Relaxed structures from a DFT study of the gas-phase oxidative addition Ir(MeCp) + H2O → IrH(MeCp)(OH)

They can include metastable forms and fragments. Learned potentials proposed many of the starting structures.

A free molecule (6 C, 9 H, 1 Ir and 1 O atoms, singlet), relaxed in ωB97X-D3(BJ):
17
pbc="F F F"
Ir 0.935 0.688 0.358
C -1.048 -1.796 0.842
H -0.227 -2.508 1.01
H -1.36 -1.391 1.815
H -1.9 -2.342 0.404
C -0.611 -0.695 -0.076
C 0.383 -0.791 -1.105
H 1.004 -1.661 -1.314
C 0.492 0.495 -1.711
H 1.185 0.774 -2.504
C -0.563 1.345 -1.169
H -0.738 2.386 -1.441
C -1.243 0.618 -0.186
H -2.046 0.985 0.453
H 2.367 0.067 0.737
O 1.258 1.987 1.734
H 2.112 1.838 2.153

The reactants' complex (6 C, 9 H, 1 Ir and 1 O atoms, triplet), relaxed in ωB97X-D3(BJ):
17
pbc="F F F"
Ir -0.193 -0.122 -1.384
C 1.148 0.607 1.71
H 1.486 1.604 1.389
H 0.905 0.665 2.784
H 1.989 -0.095 1.598
C -0.042 0.157 0.913
C -1.057 1.007 0.372
H -1.094 2.091 0.468
C -2.019 0.181 -0.309
H -2.943 0.522 -0.775
C -1.597 -1.191 -0.166
H -2.146 -2.068 -0.507
C -0.382 -1.197 0.603
H 0.179 -2.079 0.912
O 1.684 0.264 -2.444
H 2.404 -0.092 -1.905
H 1.678 -0.255 -3.26
